Relaxed point defects in LiNaAl3SbTe4 (P1)

Each is one defect in a periodic cell, named by the atoms that it adds and removes. Nearby atoms may have rearranged, and its site needn't be the most stable one. Unless it was free, the lattice is the bulk crystal's, which may come from another functional.

Na in place of one Te atom (Al15Li5Na6Sb5Te19, charge -1), relaxed in r2SCAN+rVV10:
50
Lattice="-8.9147 -3.1157 6.7514 -4.3518 -8.5667 -6.7615 4.1876 -8.8989 6.8062" pbc="T T T"
Na -2.982 -9.05 -2.718
Te -5.76 -9.946 -2.149
Al -1.599 -13.438 -1.477
Al -6.775 -7.619 -1.458
Te -4.049 -14.043 -0.732
Te -1.199 -8.03 -0.545
Li -2.719 -5.758 -0.067
Li -5.386 -11.698 -0.009
Te -0.248 -12.312 0.586
Te -5.38 -6.487 0.55
Te -8.034 -12.185 0.72
Al -3.978 -15.737 1.284
Al -1.316 -9.893 1.311
Te -3.873 -10.131 1.641
Al -9.05 -9.868 1.578
Te -11.718 -10.246 1.744
Te -1.089 -4.34 1.663
Te -6.574 -16.142 1.836
Al -2.674 -2.403 2.542
Al -0.187 -14.093 2.622
Al -8.001 -14.003 2.663
Al -5.04 -7.941 2.976
Sb -2.643 -14.78 3.341
Sb -10.464 -14.733 3.38
Sb -0.053 -8.834 3.395
Sb -5.035 -3.272 3.376
Sb -7.619 -8.84 3.489
Na -3.969 -12.135 3.811
Na -1.887 -6.314 3.819
Na -9.129 -6.355 4.123
Na -6.325 -18.054 4.285
Te 1.132 -12.955 4.602
Te -6.658 -13.058 4.727
Al -4.442 -5.299 5.236
Al -7.709 -10.707 5.288
Al 0.062 -10.668 5.303
Na -3.723 -8.223 5.872
Te -7.093 -5.42 6.08
Te -2.361 -11.159 6.222
Te -4.905 -16.89 6.502
Li -8.705 -3.218 6.63
Li -6.474 -14.699 6.892
Te 1.519 -9.537 7.286
Te -6.363 -9.562 7.398
Al -7.398 -7.087 8.042
Al -2.214 -13.034 8.11
Te -4.869 -13.269 8.632
Li -3.687 -10.156 8.575
Al -6.468 -11.317 9.46
Te -4.948 -10.248 11.345

Na in place of one Te atom (Al15Li5Na6Sb5Te19, charge +2, atomic moments summing to 0.4 μB), relaxed in r2SCAN+rVV10:
50
Lattice="-8.9147 -3.1157 6.7514 -4.3518 -8.5667 -6.7615 4.1876 -8.8989 6.8062" pbc="T T T"
Na -2.945 -9.001 -2.451
Te -3.007 -4.129 -1.966
Te -5.652 -10.091 -1.924
Al -1.438 -13.441 -1.369
Al -6.764 -7.769 -1.42
Te -3.884 -13.975 -0.543
Te -1.093 -8.017 -0.351
Li -5.349 -11.8 0.221
Li -2.622 -5.819 0.19
Li -0.828 -16.517 0.644
Te -5.369 -6.585 0.582
Te -0.076 -12.29 0.723
Te -8.078 -12.407 0.764
Al -4.044 -15.696 1.425
Al -8.989 -9.986 1.445
Te -0.75 -4.019 1.354
Al -1.141 -9.874 1.497
Te -3.75 -10.229 1.813
Te -6.573 -16.022 1.986
Te -11.602 -10.275 1.968
Al -5.239 -8.251 2.707
Al -0.125 -14.076 2.792
Al -2.488 -2.521 2.754
Al -7.935 -13.978 2.938
Sb -2.545 -14.885 3.431
Sb -7.724 -8.78 3.512
Sb -10.405 -14.642 3.554
Sb 0.113 -8.909 3.596
Na -0.94 -6.079 3.603
Sb -4.85 -3.805 3.617
Na -6.416 -18.419 3.776
Na -3.62 -12.162 4.053
Te -3.768 -7.035 4.564
Te -6.448 -12.8 4.72
Na -8.924 -5.979 5.088
Al 0.07 -10.739 5.507
Al -7.638 -10.595 5.462
Al -5.384 -5.425 6.006
Te -5.014 -17.16 6.228
Te -2.286 -11.234 6.558
Li -6.247 -14.584 6.666
Li -3.579 -8.825 6.791
Te -6.218 -9.546 7.511
Te 1.332 -9.598 7.595
Al -6.92 -6.909 7.952
Al -2.251 -13.184 8.309
Te -4.818 -13.449 8.95
Na -6.027 -16.211 9.117
Al -6.317 -11.333 9.619
Te -4.871 -10.302 11.573

Na in place of one Sb atom (Al15Li5Na6Sb4Te20, charge +2), relaxed in r2SCAN+rVV10:
50
Lattice="-8.9147 -3.1157 6.7514 -4.3518 -8.5667 -6.7615 4.1876 -8.8989 6.8062" pbc="T T T"
Na -2.915 -9.063 -2.886
Te -2.757 -4.069 -2.28
Te -5.619 -9.982 -2.064
Al -1.607 -13.488 -1.387
Al -6.769 -7.742 -1.412
Te -1.519 -8.159 -0.363
Te -3.946 -13.849 -0.303
Li -2.683 -5.601 -0.081
Li -5.631 -11.748 -0.041
Te -5.35 -6.312 0.509
Te -0.149 -12.366 0.623
Te -8.254 -12.316 0.695
Al -3.937 -15.775 1.475
Al -1.209 -10.074 1.468
Te -11.821 -10.263 1.651
Te -3.879 -10.266 1.743
Al -9.191 -9.867 1.832
Te -6.53 -16.116 1.935
Te -1.217 -4.49 1.91
Al -4.237 -7.767 2.293
Al -8.119 -14.144 2.631
Al -0.137 -14.118 2.741
Al -2.65 -2.421 2.703
Na -6.542 -10.109 3.207
Sb -10.539 -14.823 3.416
Sb -2.591 -14.808 3.512
Sb 0.063 -8.931 3.459
Na -8.754 -7.04 3.452
Sb -5.106 -3.039 3.486
Na -3.841 -12.225 4.104
Na -6.646 -17.932 4.337
Na -1.246 -6.336 4.277
Te -6.742 -12.947 4.641
Te -4.108 -7.268 4.763
Al 0.27 -10.755 5.363
Al -5.198 -4.882 5.35
Al -7.976 -11.086 5.909
Te -7.637 -5.617 6.006
Te -2.157 -11.181 6.25
Te -4.864 -17.012 6.557
Li -8.923 -3.262 6.689
Li -6.343 -14.736 6.822
Li -3.641 -9.038 6.937
Te -6.458 -9.584 7.416
Te 1.525 -9.58 7.451
Al -7.589 -7.148 8.141
Al -2.275 -12.839 8.253
Te -4.834 -13.34 8.632
Al -6.376 -11.4 9.498
Te -5.095 -10.326 11.48

Na in place of one Sb atom (Al15Li5Na6Sb4Te20, charge -2), relaxed in r2SCAN+rVV10:
50
Lattice="-8.9147 -3.1157 6.7514 -4.3518 -8.5667 -6.7615 4.1876 -8.8989 6.8062" pbc="T T T"
Li -4.244 -8.647 -6.478
Na -2.907 -9.105 -2.627
Te -2.834 -4.186 -2.111
Te -5.707 -10.012 -2.028
Al -1.484 -13.529 -1.376
Al -6.701 -7.665 -1.267
Te -1.04 -8.036 -0.574
Te -3.893 -14.078 -0.458
Te -8.96 -8.097 -0.016
Li -5.394 -11.802 0.076
Li -2.65 -5.943 0.096
Te -8.054 -12.683 0.43
Te -0.023 -12.379 0.591
Te -5.316 -6.6 0.753
Al -1.089 -9.904 1.254
Al -3.873 -15.82 1.509
Te -3.667 -10.284 1.56
Te -11.546 -10.328 1.802
Al -8.438 -10.163 1.848
Te -1.092 -4.537 1.927
Te -6.397 -16.317 2.143
Al -7.931 -14.196 2.612
Al 0.004 -14.226 2.66
Al -5.794 -8.956 2.698
Al -2.631 -2.564 2.738
Sb -10.411 -14.834 3.434
Sb 0.216 -9.015 3.406
Na -8.576 -7.345 3.416
Sb -5.096 -3.278 3.422
Sb -2.469 -14.851 3.501
Na -3.799 -12.209 3.769
Na -1.391 -6.549 4.156
Te -6.676 -12.678 4.338
Al -7.923 -10.229 4.472
Na -6.408 -18.194 4.623
Te -4.125 -7.58 4.576
Al -5.069 -5.259 5.208
Al 0.068 -10.84 5.346
Te -7.548 -5.641 6.106
Te -2.323 -11.278 6.23
Li -6.3 -14.538 6.494
Li -3.689 -8.905 6.955
Te -6.362 -9.632 7.337
Te 1.474 -9.71 7.453
Al -2.202 -13.116 8.13
Al -7.397 -7.332 8.176
Te -4.827 -13.391 8.606
Al -6.274 -11.244 9.377
Na -5.858 -13.581 11.463
Te -4.961 -10.412 11.535

Na in place of one Sb atom (Al15Li5Na6Sb4Te20, charge -4), loosely relaxed in r2SCAN+rVV10:
50
Lattice="-8.9147 -3.1157 6.7514 -4.3518 -8.5667 -6.7615 4.1876 -8.8989 6.8062" pbc="T T T"
Li -4.23 -8.558 -6.478
Na -2.963 -9.112 -2.734
Te -5.755 -10.046 -2.12
Al -1.493 -13.531 -1.402
Al -6.692 -7.661 -1.372
Te -1.106 -8.128 -0.619
Te -3.912 -14.066 -0.504
Li -2.453 -5.832 -0.151
Te -8.876 -8.119 -0.021
Li -5.354 -11.754 0.072
Te -4.997 -6.618 0.337
Te -7.979 -12.708 0.469
Te -0.059 -12.381 0.569
Al -1.194 -9.949 1.277
Al -3.911 -15.81 1.485
Te -3.72 -10.297 1.675
Te -11.582 -10.221 1.838
Te -1.079 -4.506 1.827
Al -7.838 -10.002 1.97
Te -6.419 -16.372 2.137
Al -6.557 -5.575 2.361
Al -5.77 -8.285 2.465
Al -7.878 -14.212 2.626
Al -0.109 -14.205 2.652
Al -2.715 -2.599 2.656
Sb -5.171 -3.402 3.277
Sb -10.387 -14.829 3.416
Sb 0.127 -8.911 3.36
Sb -2.599 -14.75 3.483
Na -8.789 -7.451 3.499
Na -3.764 -12.003 4.071
Na -1.424 -6.426 4.088
Te -6.642 -12.776 4.443
Te -4.113 -7.523 4.509
Te 1.262 -12.944 4.602
Al -7.928 -10.338 4.638
Na -6.347 -18.341 4.672
Al -5.012 -5.192 5.219
Al -0.084 -10.71 5.331
Te -7.524 -5.541 6.13
Te -2.234 -11.285 6.459
Li -6.29 -14.652 6.583
Li -3.604 -8.982 6.82
Te -6.377 -9.581 7.283
Te 1.499 -9.651 7.432
Al -7.381 -7.265 8.136
Te -4.931 -13.401 8.605
Al -6.339 -11.267 9.304
Na -5.911 -13.532 11.456
Te -4.981 -10.396 11.457

Na in place of one Sb atom (Al15Li5Na6Sb4Te20, charge -1, atomic moments summing to 0.4 μB), loosely relaxed in r2SCAN+rVV10:
50
Lattice="-8.9147 -3.1157 6.7514 -4.3518 -8.5667 -6.7615 4.1876 -8.8989 6.8062" pbc="T T T"
Na -2.921 -9.167 -2.431
Te -2.812 -4.206 -2.119
Te -5.717 -10.084 -1.995
Al -1.533 -13.542 -1.374
Al -6.7 -7.768 -1.181
Te -0.921 -7.96 -0.644
Te -3.927 -14.037 -0.385
Te -9.007 -8.222 0.041
Li -13.162 -11.872 0.14
Li -2.682 -5.997 0.079
Li -5.421 -11.775 0.177
Te -8.128 -12.567 0.554
Te -0.085 -12.399 0.611
Te -5.35 -6.627 0.842
Al -1.083 -9.833 1.193
Al -3.872 -15.836 1.531
Te -3.685 -10.176 1.615
Te -1.091 -4.489 1.801
Te -11.765 -10.464 1.886
Al -9.069 -10.308 1.86
Te -6.404 -16.305 2.143
Al -7.953 -14.216 2.666
Al -0.067 -14.176 2.725
Al -2.61 -2.543 2.696
Al -5.498 -8.768 3.068
Na -8.476 -7.309 3.184
Sb -10.445 -14.838 3.434
Sb 0.242 -9.032 3.356
Sb -5.079 -3.214 3.384
Sb -2.495 -14.929 3.582
Na -3.771 -12.251 3.715
Na -1.163 -6.469 4.018
Al -7.784 -10.285 4.206
Te -6.636 -12.74 4.368
Na -6.474 -18.162 4.569
Te -3.875 -7.394 4.747
Al -5.049 -5.124 5.225
Al 0.089 -10.834 5.319
Te -7.511 -5.692 5.997
Te -2.304 -11.289 6.183
Li -6.35 -14.612 6.558
Li -3.63 -8.95 7.012
Te -6.314 -9.605 7.295
Te 1.493 -9.688 7.417
Al -2.192 -13.092 8.112
Al -7.376 -7.325 8.126
Te -4.811 -13.372 8.542
Al -6.269 -11.238 9.316
Na -5.849 -13.617 11.368
Te -5.007 -10.417 11.51

Na in place of one Sb atom (Al15Li5Na6Sb4Te20, charge -3, atomic moments summing to 0.4 μB), loosely relaxed in r2SCAN+rVV10:
50
Lattice="-8.9147 -3.1157 6.7514 -4.3518 -8.5667 -6.7615 4.1876 -8.8989 6.8062" pbc="T T T"
Li -4.241 -8.516 -6.509
Na -3.034 -9.171 -2.811
Te -5.784 -10.076 -2.119
Al -1.531 -13.549 -1.435
Al -6.709 -7.7 -1.353
Te -1.197 -8.189 -0.668
Te -3.943 -14.064 -0.511
Li -2.407 -5.805 -0.209
Li -5.349 -11.756 0.078
Te -8.828 -8.24 0.109
Te -4.979 -6.549 0.274
Te -8.011 -12.524 0.644
Te -0.116 -12.43 0.58
Al -1.184 -9.984 1.275
Al -3.935 -15.811 1.474
Te -3.73 -10.256 1.709
Te -1.087 -4.505 1.792
Te -11.611 -10.218 1.858
Te -6.452 -16.369 2.086
Al -7.553 -9.865 2.097
Al -6.55 -5.525 2.321
Al -5.564 -8.154 2.401
Al -2.725 -2.597 2.626
Al -7.885 -14.221 2.659
Al -0.15 -14.229 2.695
Sb 0.134 -8.921 3.328
Sb -5.18 -3.371 3.296
Sb -10.403 -14.857 3.379
Sb -2.65 -14.777 3.507
Na -8.771 -7.404 3.526
Na -1.392 -6.437 4.038
Na -3.792 -12.018 4.096
Te -6.628 -12.944 4.584
Te 1.278 -12.922 4.569
Te -4.096 -7.439 4.569
Na -6.345 -18.268 4.656
Al -7.949 -10.58 4.721
Al -0.07 -10.706 5.328
Al -4.972 -5.07 5.314
Te -7.515 -5.498 6.114
Te -2.218 -11.294 6.456
Li -6.332 -14.802 6.719
Li -3.617 -9.019 6.79
Te -6.437 -9.598 7.162
Te 1.497 -9.638 7.415
Al -7.403 -7.255 8.086
Te -4.912 -13.412 8.568
Al -6.356 -11.29 9.222
Na -5.909 -13.495 11.428
Te -4.989 -10.38 11.36

Na in place of one Al atom (Al14Li5Na6Sb5Te20, charge -2), relaxed in r2SCAN+rVV10:
50
Lattice="-8.9147 -3.1157 6.7514 -4.3518 -8.5667 -6.7615 4.1876 -8.8989 6.8062" pbc="T T T"
Na -2.924 -9.069 -2.744
Te -3.007 -4.119 -2.103
Te -5.745 -9.83 -2.04
Al -6.904 -7.513 -1.402
Al -1.486 -13.483 -1.334
Te -3.904 -13.963 -0.475
Te -1.198 -8.009 -0.515
Li -5.32 -11.66 -0.024
Li -2.711 -5.788 0.056
Li -0.062 -0.11 0.054
Te -7.767 -12.73 0.575
Te -5.353 -6.498 0.637
Te -0.165 -12.276 0.689
Na -9.263 -10.279 1.092
Al -1.191 -9.854 1.349
Al -3.94 -15.719 1.495
Te -3.77 -10.22 1.688
Te -12.086 -10.272 1.802
Te -1.082 -4.342 1.764
Te -6.45 -16.329 2.003
Al -7.914 -14.258 2.706
Al -0.278 -14.075 2.738
Al -5.331 -8.312 2.694
Al -2.607 -2.393 2.704
Sb -7.72 -9.042 3.279
Sb 0.147 -8.937 3.435
Sb -10.412 -14.812 3.472
Sb -2.736 -14.574 3.519
Sb -4.984 -3.264 3.476
Na -1.185 -6.301 3.98
Na -4.103 -11.955 4.059
Na -9.053 -6.549 4.103
Na -6.494 -18.182 4.335
Te -3.839 -7.407 4.654
Te -6.735 -13.069 4.753
Al -7.706 -10.669 5.26
Al 0.122 -10.731 5.383
Al -4.856 -5.121 5.372
Te -2.27 -11.236 6.323
Te -7.312 -5.398 6.263
Te -5.021 -16.724 6.355
Li -6.423 -14.596 6.93
Li -3.679 -8.962 6.9
Te -6.358 -9.62 7.434
Te 1.471 -9.562 7.439
Al -2.214 -13.039 8.241
Al -7.374 -7.197 8.167
Te -4.799 -13.351 8.744
Al -6.301 -11.338 9.507
Te -4.99 -10.338 11.531

Na in place of one Al atom (Al14Li5Na6Sb5Te20, charge -1, atomic moments summing to 0.4 μB), relaxed in r2SCAN+rVV10:
50
Lattice="-8.9147 -3.1157 6.7514 -4.3518 -8.5667 -6.7615 4.1876 -8.8989 6.8062" pbc="T T T"
Na -3.004 -9.114 -2.809
Te -5.762 -9.863 -2.025
Al -1.538 -13.52 -1.363
Al -6.832 -7.539 -1.308
Te -1.225 -8.047 -0.6
Te -3.932 -14.021 -0.439
Li -5.332 -11.713 -0.049
Te -8.968 -7.964 0.022
Li -2.613 -5.77 0.006
Li -0.068 -0.103 -0.038
Te -7.784 -12.787 0.559
Te -5.247 -6.406 0.63
Te -0.191 -12.318 0.66
Al -1.174 -9.874 1.303
Al -3.971 -15.786 1.524
Na -9.256 -10.479 1.545
Te -12.128 -10.274 1.745
Te -3.77 -10.241 1.659
Te -1.127 -4.34 1.787
Te -6.451 -16.442 2.166
Al -5.169 -8.239 2.616
Al -7.949 -14.344 2.666
Al -0.335 -14.104 2.744
Al -2.648 -2.376 2.699
Sb -10.453 -14.832 3.441
Sb 0.171 -8.943 3.373
Sb -7.599 -8.747 3.513
Sb -5.055 -3.152 3.492
Sb -2.784 -14.646 3.564
Na -9.247 -6.291 3.886
Na -4.055 -11.985 4.048
Na -1.143 -6.332 3.963
Na -6.427 -18.101 4.739
Te -6.721 -13.091 4.663
Te 1.157 -13.034 4.67
Te -3.83 -7.355 4.669
Al -7.713 -10.746 5.267
Al 0.148 -10.713 5.344
Al -4.921 -5.071 5.322
Te -7.388 -5.439 6.158
Te -2.242 -11.175 6.267
Li -6.403 -14.727 6.824
Li -3.671 -8.931 6.937
Te -6.396 -9.568 7.362
Te 1.489 -9.567 7.417
Al -7.442 -7.166 8.127
Al -2.197 -12.944 8.209
Te -4.811 -13.234 8.503
Al -6.302 -11.296 9.425
Te -4.973 -10.322 11.438

Li in place of one Te atom (Al15Li6Na5Sb5Te19, charge +1), relaxed in r2SCAN+rVV10:
50
Lattice="-8.9147 -3.1157 6.7514 -4.3518 -8.5667 -6.7615 4.1876 -8.8989 6.8062" pbc="T T T"
Na -3.012 -9.041 -2.375
Te -5.752 -10.082 -2.069
Al -1.642 -13.441 -1.481
Al -6.827 -7.752 -1.476
Te -4.065 -14.045 -0.7
Te -1.135 -8.003 -0.372
Li -5.439 -11.807 0.039
Li -2.715 -5.756 -0.021
Li -0.718 -16.806 0.338
Te -5.4 -6.618 0.548
Te -0.225 -12.351 0.565
Te -8.162 -12.364 0.702
Te -0.8 -4.031 1.22
Al -4.069 -15.73 1.33
Li -10.847 -12.82 1.256
Al -1.203 -9.935 1.413
Al -9.098 -9.841 1.404
Te -3.807 -10.328 1.668
Te -6.61 -16.06 1.866
Te -11.689 -10.323 1.92
Al -5.245 -8.347 2.645
Al -0.22 -14.066 2.657
Al -2.63 -2.593 2.653
Al -7.97 -14.036 2.84
Sb -2.627 -14.858 3.36
Sb -10.486 -14.699 3.355
Na -1.202 -6.164 3.412
Sb 0.056 -8.953 3.501
Sb -7.729 -8.861 3.456
Sb -5.02 -3.581 3.557
Na -6.453 -18.338 3.804
Na -3.874 -12.181 3.995
Te 1.212 -13.04 4.582
Te -3.765 -7.412 4.624
Te -6.605 -13.036 4.824
Na -8.972 -6.299 4.788
Al 0.036 -10.829 5.375
Al -7.677 -10.712 5.36
Al -5.263 -5.471 5.601
Te -5.07 -17.075 6.203
Te -2.314 -11.378 6.401
Li -3.6 -9.042 6.807
Li -6.375 -14.772 6.989
Te -6.243 -9.672 7.403
Te 1.282 -9.639 7.474
Al -6.966 -7.063 7.735
Al -2.296 -13.198 8.295
Te -4.85 -13.546 8.948
Al -6.359 -11.443 9.525
Te -4.975 -10.22 11.415

Li in place of one Te atom (Al15Li6Na5Sb5Te19, charge +3), relaxed in r2SCAN+rVV10:
50
Lattice="-8.9147 -3.1157 6.7514 -4.3518 -8.5667 -6.7615 4.1876 -8.8989 6.8062" pbc="T T T"
Na -3.098 -8.858 -2.355
Te -2.958 -4.18 -2.206
Te -5.723 -10.139 -2.078
Al -6.785 -7.785 -1.549
Al -1.687 -13.472 -1.381
Te -4.156 -14.029 -0.736
Te -1.127 -8.033 -0.39
Li -2.726 -5.833 -0.056
Li -5.479 -11.794 0.12
Te -5.371 -6.606 0.472
Li -0.932 -16.364 0.56
Te -0.218 -12.362 0.581
Te -8.286 -12.382 0.697
Al -4.07 -15.784 1.231
Te -0.818 -4.086 1.182
Li -11.101 -12.918 1.384
Al -1.224 -9.96 1.389
Al -9.087 -9.752 1.401
Te -3.835 -10.263 1.678
Te -6.576 -16.205 1.854
Te -11.64 -10.308 1.857
Al -2.495 -2.361 2.486
Al -5.316 -8.292 2.566
Al -0.152 -14.078 2.653
Al -7.944 -14.206 2.776
Sb -4.919 -3.197 3.117
Sb -2.554 -14.966 3.232
Na -1.349 -6.352 3.401
Sb -10.492 -14.677 3.486
Sb 0.062 -9.013 3.462
Sb -7.737 -8.867 3.485
Na -3.888 -12.343 3.785
Na -6.598 -18.233 4.046
Te -6.612 -13.097 4.726
Te -4.019 -7.305 4.701
Na -8.987 -6.328 4.761
Al -4.373 -4.815 5.028
Al -0.009 -10.887 5.298
Al -7.697 -10.79 5.31
Te -4.998 -17.006 6.208
Te -2.406 -11.387 6.2
Li -3.62 -9.051 6.807
Li -6.37 -14.736 6.971
Te 1.379 -9.608 7.242
Te -6.228 -9.867 7.46
Al -2.306 -13.189 8.084
Al -7.304 -7.778 8.614
Te -4.762 -13.627 8.956
Al -6.328 -11.603 9.58
Te -5.064 -10.254 11.471

Li in place of one Te atom (Al15Li6Na5Sb5Te19, charge -1), relaxed in r2SCAN+rVV10:
50
Lattice="-8.9147 -3.1157 6.7514 -4.3518 -8.5667 -6.7615 4.1876 -8.8989 6.8062" pbc="T T T"
Na -2.745 -8.609 -3.41
Te -3.092 -4.39 -2.297
Te -5.473 -9.824 -2.207
Al -6.857 -7.712 -1.391
Al -1.503 -13.403 -1.322
Te -1.279 -8.131 -0.611
Te -3.924 -13.988 -0.494
Te -9.129 -8.305 -0.207
Li -5.201 -11.593 -0.062
Li -2.727 -5.855 -0.025
Li -0.397 -17.292 0.385
Te -5.403 -6.544 0.643
Te -7.786 -12.41 0.679
Te -0.217 -12.384 0.769
Al -1.151 -9.885 1.339
Al -4.046 -15.801 1.439
Te -1.1 -4.414 1.727
Te -6.627 -16.177 1.819
Al -9.303 -10.309 1.767
Te -3.741 -10.212 1.814
Al -0.369 -14.641 2.523
Al -7.984 -14.12 2.748
Al -5.279 -8.272 2.732
Al -2.566 -2.429 2.678
Sb -2.864 -14.778 3.543
Sb -10.487 -14.681 3.521
Sb -7.675 -9.011 3.498
Sb 0.17 -9.007 3.471
Sb -4.987 -3.178 3.465
Na -4.077 -12.102 4.041
Na -1.224 -6.386 3.978
Na -6.392 -17.996 4.099
Na -9.157 -6.509 4.394
Te -3.975 -7.222 4.763
Te -6.712 -13.15 4.863
Al 0.108 -10.973 5.264
Al -7.716 -10.77 5.434
Al -4.955 -4.89 5.483
Te -2.283 -11.313 6.303
Te -7.394 -5.139 6.472
Li -3.755 -9.035 6.803
Li -6.369 -14.853 7.012
Li -7.372 -18.266 7.43
Te 1.385 -9.655 7.375
Te -6.388 -9.625 7.543
Al -7.406 -7.135 8.23
Al -2.22 -13.058 8.269
Te -4.783 -13.434 8.836
Al -6.254 -11.398 9.616
Te -4.878 -10.252 11.622

Li in place of one Te atom (Al15Li6Na5Sb5Te19, charge +2, atomic moments summing to 0.3 μB), relaxed in r2SCAN+rVV10:
50
Lattice="-8.9147 -3.1157 6.7514 -4.3518 -8.5667 -6.7615 4.1876 -8.8989 6.8062" pbc="T T T"
Na -3.068 -8.921 -2.369
Te -2.964 -4.188 -2.201
Te -5.737 -10.132 -2.107
Al -1.732 -13.436 -1.474
Al -6.776 -7.784 -1.546
Te -4.171 -14.02 -0.701
Te -1.115 -8.029 -0.406
Li -2.682 -5.8 -0.009
Li -5.463 -11.764 0.094
Li -0.914 -16.384 0.499
Te -5.359 -6.594 0.474
Te -0.235 -12.391 0.566
Te -8.255 -12.384 0.682
Te -0.829 -4.034 1.159
Al -4.072 -15.768 1.255
Li -11.075 -13.016 1.334
Al -1.205 -9.965 1.369
Al -9.088 -9.783 1.385
Te -3.825 -10.255 1.671
Te -11.64 -10.351 1.848
Te -6.581 -16.18 1.86
Al -2.508 -2.415 2.455
Al -0.138 -14.091 2.64
Al -5.315 -8.288 2.563
Al -7.95 -14.188 2.812
Sb -4.964 -3.166 3.138
Sb -2.546 -14.958 3.248
Sb 0.075 -9.006 3.436
Na -1.306 -6.326 3.388
Sb -10.482 -14.637 3.457
Sb -7.735 -8.893 3.463
Na -3.861 -12.316 3.796
Na -6.631 -18.189 4.065
Te -6.574 -13.083 4.738
Te -3.987 -7.292 4.674
Na -8.989 -6.366 4.762
Al -4.381 -4.809 5.018
Al 0.014 -10.868 5.286
Al -7.659 -10.778 5.335
Te -4.992 -16.996 6.22
Te -2.389 -11.356 6.206
Li -3.639 -9.027 6.815
Li -6.393 -14.73 6.983
Te 1.364 -9.59 7.255
Te -6.222 -9.815 7.423
Al -2.316 -13.177 8.086
Te -4.766 -13.628 8.957
Al -7.475 -8.062 9.062
Al -6.33 -11.56 9.48
Te -5.1 -10.235 11.419

Li in place of one Sb atom (Al15Li6Na5Sb4Te20, charge -2), relaxed in r2SCAN+rVV10:
50
Lattice="-8.9147 -3.1157 6.7514 -4.3518 -8.5667 -6.7615 4.1876 -8.8989 6.8062" pbc="T T T"
Na -2.896 -8.978 -2.667
Te -2.751 -4.145 -2.229
Te -5.685 -9.868 -1.998
Al -1.556 -13.443 -1.385
Al -6.81 -7.571 -1.307
Te -3.98 -13.915 -0.494
Te -1.439 -8.064 -0.255
Li -2.722 -5.71 0.04
Li -5.437 -11.65 0.087
Te -8.156 -12.341 0.621
Te -0.163 -12.314 0.641
Te -5.321 -6.399 0.621
Al -3.95 -15.695 1.443
Al -1.334 -9.987 1.491
Te -11.895 -10.335 1.664
Al -9.199 -9.901 1.841
Te -1.099 -4.287 1.76
Te -6.516 -16.073 1.986
Te -3.931 -10.277 1.959
Al -0.134 -14.107 2.709
Al -8.035 -14.02 2.705
Al -2.617 -2.364 2.733
Al -5.536 -8.198 2.827
Li -6.84 -10.507 2.962
Sb -10.492 -14.74 3.437
Sb 0.176 -9.023 3.444
Sb -5.049 -3.127 3.444
Sb -2.612 -14.724 3.492
Na -8.535 -7.315 3.586
Na -1.081 -6.367 3.842
Na -4.075 -12.231 4.237
Na -6.561 -18.018 4.294
Te -3.777 -7.227 4.647
Te -6.988 -12.65 4.678
Al -8.258 -10.046 5.209
Al -4.968 -5.02 5.301
Al 0.255 -10.8 5.365
Te -7.44 -5.619 5.996
Te -2.181 -11.165 6.281
Te -4.965 -16.916 6.551
Li -6.365 -14.511 6.733
Li -8.908 -3.345 6.674
Li -3.704 -8.863 6.859
Te -6.405 -9.62 7.45
Te 1.5 -9.543 7.452
Al -7.377 -7.2 8.116
Al -2.223 -12.966 8.193
Te -4.776 -13.401 8.752
Al -6.296 -11.351 9.476
Te -5.043 -10.309 11.539

Li in place of one Sb atom (Al15Li6Na5Sb4Te20, charge -4), loosely relaxed in r2SCAN+rVV10:
50
Lattice="-8.9147 -3.1157 6.7514 -4.3518 -8.5667 -6.7615 4.1876 -8.8989 6.8062" pbc="T T T"
Li -4.309 -8.559 -6.566
Na -2.776 -8.981 -2.803
Te -5.611 -9.845 -2.129
Te -2.98 -4.127 -2.078
Al -1.463 -13.483 -1.372
Al -6.746 -7.54 -1.341
Te -3.911 -14.001 -0.548
Te -1.193 -8.029 -0.482
Li -5.288 -11.663 -0.084
Li -2.771 -5.886 0.081
Te -7.997 -12.473 0.606
Te -0.103 -12.301 0.63
Te -5.406 -6.506 0.708
Al -1.362 -9.929 1.329
Al -3.905 -15.755 1.422
Te -11.592 -10.132 1.717
Te -3.919 -10.191 1.8
Te -6.448 -16.255 1.899
Te -1.123 -4.427 1.859
Al -8.692 -9.277 2.262
Al -7.908 -14.176 2.648
Li -6.529 -11.152 2.602
Al -0.088 -14.122 2.664
Al -2.633 -2.44 2.724
Al -6.452 -8.444 3.253
Sb -10.399 -14.803 3.447
Sb -2.56 -14.734 3.427
Sb 0.09 -8.986 3.389
Sb -5.064 -3.218 3.456
Na -3.904 -12.148 4.054
Na -8.95 -6.759 4.062
Na -1.419 -6.469 4.053
Na -6.535 -18.1 4.289
Te -6.761 -12.951 4.626
Te -4.174 -7.393 4.62
Al -8.007 -10.038 4.68
Al 0.108 -10.738 5.35
Al -4.977 -5.072 5.388
Te -2.282 -11.167 6.344
Te -7.443 -5.39 6.323
Te -4.869 -17.015 6.45
Li -6.252 -14.68 6.705
Li -3.809 -8.895 6.86
Te -6.439 -9.631 7.424
Te 1.502 -9.609 7.424
Al -2.237 -13.068 8.182
Al -7.395 -7.263 8.196
Te -4.839 -13.381 8.73
Al -6.352 -11.323 9.464
Te -5.011 -10.371 11.544
